Relaxed crystal structures

Li2YBO4 (I-42m), relaxed in r2SCAN:
{"group": "I-42m", "cell": {"a": 4.896, "c": 5.89}, "sites": [["B", "2a", 0, 0, 0], ["Y", "2b", 0, 0, 0.5], ["Li", "4d", 0, 0.5, 0.25], ["O", "8i", 0.1787, 0.1787, 0.1424]]}

LiYBe2O4 (I-4), relaxed in r2SCAN:
{"group": "I-4", "cell": {"a": 4.782, "c": 6.323}, "sites": [["Be", "2a", 0, 0, 0], ["Y", "2b", 0, 0, 0.5], ["Be", "2c", 0, 0.5, 0.25], ["Li", "2d", 0, 0.5, 0.75], ["O", "8g", 0.1715, 0.2299, 0.144]]}

YBO3 (Cm), no spin, relaxed in r2SCAN:
{"group": "Cm", "cell": {"a": 6.495, "b": 11.294, "c": 4.908, "beta": 116.23}, "sites": [["Y", "2a", 0.1667, 0, 0.5], ["Y", "4b", 0.6599, 0.1676, 0.4826], ["B", "2a", 0.7516, 0, -0.0167], ["B", "4b", 0.1153, 0.1211, -0.0176], ["O", "2a", 0.2144, 0, 0.9976], ["O", "4b", 0.8852, 0.1077, 0.9808], ["O", "2a", 0.7355, 0, 0.2703], ["O", "4b", 0.2647, 0.1808, 0.2593], ["O", "2a", 0.5424, 0, 0.7024], ["O", "4b", 0.0789, 0.1725, 0.6948]]}

Y3Sc5O12 (Pm), relaxed in r2SCAN:
{"group": "Pm", "cell": {"a": 5.665, "b": 7.887, "c": 5.376, "beta": 90.29}, "sites": [["Sc", "1a", 0.068, 0, 0.977], ["Y", "1a", 0.5788, 0, 0.5049], ["Y", "1b", 0.9533, 0.5, 0.0141], ["Y", "1b", 0.4519, 0.5, 0.4705], ["Sc", "2c", 0.0193, 0.2475, 0.4924], ["Sc", "2c", 0.5122, 0.2474, -0.0081], ["O", "1a", 0.4339, 0, 0.1168], ["O", "1a", 0.9573, 0, 0.336], ["O", "1b", 0.5736, 0.5, 0.865], ["O", "1b", 0.069, 0.5, 0.6212], ["O", "2c", 0.3278, 0.1829, 0.6764], ["O", "2c", 0.8357, 0.1734, 0.8116], ["O", "2c", 0.7088, 0.3136, 0.3052], ["O", "2c", 0.2135, 0.3214, 0.186]]}
